Relaxed crystal structures

AcPd2 (Cmcm), relaxed in r2SCAN:
{"group": "Cmcm", "cell": {"a": 4.318, "b": 10.596, "c": 5.976}, "sites": [["Ac", "4c", 0, 0.3253, 0.25], ["Pd", "4a", 0, 0, 0], ["Pd", "4c", 0, 0.6079, 0.25]]}

LaPd2 (I4/mmm), relaxed in r2SCAN:
{"group": "I4/mmm", "cell": {"a": 4.212, "c": 14.499}, "sites": [["La", "4e", 0, 0, 0.1544], ["Pd", "4c", 0, 0.5, 0], ["Pd", "4e", 0, 0, 0.3712]]}

LaPd2 (P4/nmm), relaxed in r2SCAN:
{"group": "P4/nmm", "origin": 1, "cell": {"a": 4.251, "c": 7.22}, "sites": [["Pd", "2a", 0, 0, 0], ["La", "2c", 0, 0.5, 0.3121], ["Pd", "2c", 0, 0.5, 0.7427]]}

YPd2 (I4/mmm), relaxed in r2SCAN:
{"group": "I4/mmm", "cell": {"a": 4.132, "c": 13.661}, "sites": [["Y", "4e", 0, 0, 0.1578], ["Pd", "4c", 0, 0.5, 0], ["Pd", "4e", 0, 0, 0.3659]]}

LaPd2 (Pnma), relaxed in r2SCAN:
{"group": "Pnma", "cell": {"a": 7.412, "b": 4.177, "c": 8.317}, "sites": [["La", "4c", 0.0437, 0.25, 0.6973], ["Pd", "4c", 0.2417, 0.25, 0.3916], ["Pd", "4c", 0.1187, 0.25, 0.0697]]}

LaPd2 (P-62m), relaxed in r2SCAN:
{"group": "P-62m", "cell": {"a": 7.442, "c": 4.028}, "sites": [["La", "3g", 0.6169, 0, 0.5], ["Pd", "3f", 0.2479, 0, 0], ["Pd", "2c", "1/3", "2/3", 0], ["Pd", "1b", 0, 0, 0.5]]}
